Relaxed structures: bilayer TaOI2

The layers stand free in vacuum.

One layer alone (4 I, 2 O and 2 Ta atoms), relaxed in r2SCAN+rVV10:
8
Lattice="3.8645 0 0 0 7.4512 0 0 0 27" pbc="T T F"
I 1.932 1.694 14.923
I 1.932 5.421 15.36
O 0 0.114 17.236
Ta 1.932 0.162 17.236
Ta 1.932 3.226 17.235
O 0 3.274 17.235
I 1.932 5.419 19.111
I 1.932 1.694 19.547
